Relaxed crystal structures

InGaS3 (Cc), relaxed in r2SCAN:
{"group": "Cc", "cell": {"a": 11.728, "b": 6.754, "c": 7.273, "beta": 121.25}, "sites": [["In", "4a", 0.128, 0.1054, 0.385], ["Ga", "4a", 0.4722, 0.0674, 0.3934], ["S", "4a", 0.9891, 0.1007, 0.986], ["S", "4a", 0.3436, 0.0778, 0.0184], ["S", "4a", 0.6686, 0.0772, 0.0548]]}

HgSeS3 (P31), relaxed in r2SCAN:
{"group": "P3_1", "cell": {"a": 4.356, "c": 23.456}, "sites": [["S", "3a", 0.4823, 0.9986, 0], ["Hg", "3a", 0.2528, 0.2646, 0.0635], ["S", "3a", -0.0101, 0.489, 0.1288], ["S", "3a", 0.8029, 0.1212, 0.1941], ["Se", "3a", 0.2142, 0.3058, 0.2622]]}

SbAsS3 (P21/c), relaxed in r2SCAN:
{"group": "P2_1/n", "cell": {"a": 11.875, "b": 10.191, "c": 4.482, "beta": 88.91}, "sites": [["Sb", "4e", 0.2505, 0.1641, 0.8656], ["As", "4e", 0.4645, 0.3162, 0.3467], ["S", "4e", 0.396, 0.1179, 0.4786], ["S", "4e", 0.3311, 0.3776, 0.0155], ["S", "4e", 0.1059, 0.2731, 0.5554]]}

HgTeS3 (P21/c), relaxed in r2SCAN:
{"group": "P2_1/n", "cell": {"a": 13.698, "b": 9.951, "c": 4.188, "beta": 69.51}, "sites": [["Hg", "4e", 0.2158, 0.2301, 1.0264], ["Te", "4e", 0.4632, 0.3239, 0.3036], ["S", "4e", 0.3368, 0.1422, 0.5059], ["S", "4e", 0.3619, 0.4581, 0.0712], ["S", "4e", 0.057, 0.336, 0.3702]]}

CdTeS3 (P21/c), relaxed in r2SCAN:
{"group": "P2_1/n", "cell": {"a": 13.946, "b": 9.689, "c": 4.274, "beta": 67.55}, "sites": [["Cd", "4e", 0.2304, 0.2201, 1.1694], ["Te", "4e", 0.4606, 0.3148, 0.3145], ["S", "4e", 0.3271, 0.1413, 0.5565], ["S", "4e", 0.3553, 0.4505, 0.0968], ["S", "4e", 0.0541, 0.3285, 0.3488]]}

HgTeS3 (P-1), relaxed in r2SCAN:
{"group": "P-1", "cell": {"a": 8.06, "b": 4.403, "c": 7.581, "alpha": 92.07, "beta": 101, "gamma": 93.48}, "sites": [["Hg", "2i", 0.1988, 0.4408, 0.8658], ["Te", "2i", 0.2614, 0.4803, 0.345], ["S", "2i", 0.359, 0.1881, 0.1102], ["S", "2i", 0.3707, 0.2172, 0.5972], ["S", "2i", 0.9793, 0.2125, 0.3016]]}

HgTeS3 (P31), relaxed in r2SCAN:
{"group": "P3_1", "cell": {"a": 4.356, "c": 24.375}, "sites": [["S", "3a", 0.4794, 1.0006, 0], ["Hg", "3a", 0.2486, 0.2654, 0.0611], ["S", "3a", -0.0044, 0.4975, 0.1244], ["S", "3a", 0.8048, 0.1256, 0.187], ["Te", "3a", 0.2594, 0.3095, 0.2588]]}

HgTeS3 (R3c), relaxed in r2SCAN:
{"group": "R3c", "cell": {"a": 6.693, "c": 21.876}, "sites": [["Hg", "6a", 0, 0, 0.242], ["Te", "6a", 0, 0, 0.4473], ["S", "18b", 0.3691, 0.0005, 0.2309]]}

HgTeS3 (Cc), relaxed in r2SCAN:
{"group": "Cc", "cell": {"a": 10.754, "b": 6.714, "c": 8.433, "beta": 110.7}, "sites": [["Hg", "4a", 0, 0.2152, 0], ["Te", "4a", 0.1632, 0.2914, 0.6259], ["S", "4a", 0.0892, 0.0574, 0.3913], ["S", "4a", 0.2746, 0.4901, 0.0127], ["S", "4a", 0.4539, 0.0407, 0.0789]]}

HgTeS3 (P21), relaxed in r2SCAN:
{"group": "P2_1", "cell": {"a": 4.227, "b": 6.402, "c": 10.311, "beta": 101.46}, "sites": [["Hg", "2a", 0.6991, 0.522, 0.2605], ["Te", "2a", 0.2771, 0.9945, 0.2974], ["S", "2a", 0.1148, 0.7328, 0.1375], ["S", "2a", 0.7029, 0.7932, 0.4373], ["S", "2a", 0.5884, 0.1813, 0.1598]]}

SbAsS3 (P-1), relaxed in r2SCAN:
{"group": "P-1", "cell": {"a": 7.703, "b": 5.912, "c": 6.623, "alpha": 92.65, "beta": 97.2, "gamma": 100.5}, "sites": [["Sb", "2i", 0.1059, 0.1775, 0.7794], ["As", "2i", 0.2319, 0.3867, 0.3064], ["S", "2i", 0.2968, 0.1092, 0.0967], ["S", "2i", 0.3667, 0.2672, 0.5984], ["S", "2i", 0.9365, 0.2399, 0.3293]]}
